Relaxed surfaces of MoCoIr2 (Cmcm)

Miller indices refer to the conventional cell with roughly a = 5.4 Å, b = 9.3 Å, c = 4.3 Å. A slab's termination, or an adsorbate's site, needn't be the most stable one. Unless it was free, the lattice is the bulk crystal's, which may come from another functional.

A (010) slab (4 Co, 8 Ir and 4 Mo atoms), relaxed in RPBE:
16
Lattice="4.332 0 0 0 5.4656 0 0 0 22.3547" pbc="T T F"
Ir 1.083 1.375 7.325
Ir 1.083 4.09 7.325
Co 3.249 2.733 8.02
Mo 3.249 0 8.054
Mo 1.083 2.733 9.517
Co 1.083 0 9.643
Ir 3.249 1.342 10.343
Ir 3.249 4.123 10.343
Ir 1.083 1.342 12.012
Ir 1.083 4.123 12.012
Co 3.249 0 12.712
Mo 3.249 2.733 12.838
Mo 1.083 0 14.3
Co 1.083 2.733 14.335
Ir 3.249 1.375 15.029
Ir 3.249 4.09 15.029

A (010) slab with H added as an adsorbate (8 Co, 1 H, 16 Ir and 8 Mo atoms, net moment 0.4 μB), relaxed in RPBE with the first 16 atoms held:
33
Lattice="4.332 5.4656 0 -4.332 5.4656 0 0 0 22.3547" pbc="T T F"
Ir 1.083 1.375 6.075
Ir 1.083 4.09 6.075
Ir 1.083 6.841 6.075
Ir 1.083 9.556 6.075
Co -1.083 2.733 6.77
Mo -1.083 5.466 6.804
Mo 3.249 5.466 6.804
Co -1.083 8.198 6.77
Mo 1.083 2.733 8.267
Mo 1.083 8.198 8.267
Co -3.249 5.466 8.393
Co 1.083 5.466 8.393
Ir -1.083 4.123 9.093
Ir 3.249 4.123 9.093
Ir -1.083 6.808 9.093
Ir 3.249 6.808 9.093
Ir -3.246 4.123 10.761
Ir 1.08 4.123 10.761
Ir -3.252 6.808 10.761
Ir 1.086 6.808 10.761
Co -1.083 5.469 11.445
Co 3.249 5.462 11.445
Mo -1.083 2.733 11.602
Mo -1.083 8.198 11.576
Mo -3.249 5.466 13.046
Mo 1.083 5.466 13.046
Co 1.096 2.733 13.078
Co 1.07 8.198 13.078
Ir -1.083 1.368 13.804
Ir -1.083 4.098 13.804
Ir -1.083 6.842 13.767
Ir -1.083 9.555 13.767
H -1.083 2.733 14.975

A (010) slab with OH added as an adsorbate (8 Co, 1 H, 16 Ir, 8 Mo and 1 O atoms, net moment 0.9 μB), relaxed in RPBE with the first 16 atoms held:
34
Lattice="4.332 5.4656 0 -4.332 5.4656 0 0 0 22.3547" pbc="T T F"
Ir 1.083 1.375 6.075
Ir 1.083 4.09 6.075
Ir 1.083 6.841 6.075
Ir 1.083 9.556 6.075
Co -1.083 2.733 6.77
Mo -1.083 5.466 6.804
Mo 3.249 5.466 6.804
Co -1.083 8.198 6.77
Mo 1.083 2.733 8.267
Mo 1.083 8.198 8.267
Co -3.249 5.466 8.393
Co 1.083 5.466 8.393
Ir -1.083 4.123 9.093
Ir 3.249 4.123 9.093
Ir -1.083 6.808 9.093
Ir 3.249 6.808 9.093
Ir -3.247 4.126 10.756
Ir 1.082 4.127 10.755
Ir -3.251 6.804 10.755
Ir 1.085 6.805 10.756
Co 3.25 5.442 11.476
Co -1.082 5.49 11.476
Mo -1.084 2.733 11.565
Mo -1.083 8.198 11.567
Co 1.058 2.733 13.046
Mo -3.249 5.469 13.047
Mo 1.083 5.463 13.047
Co 1.105 8.198 13.051
Ir -1.081 1.386 13.758
Ir -1.081 4.079 13.758
Ir 3.246 4.096 13.81
Ir -1.086 6.835 13.81
O -1.084 8.198 15.471
H -1.97 8.198 15.879
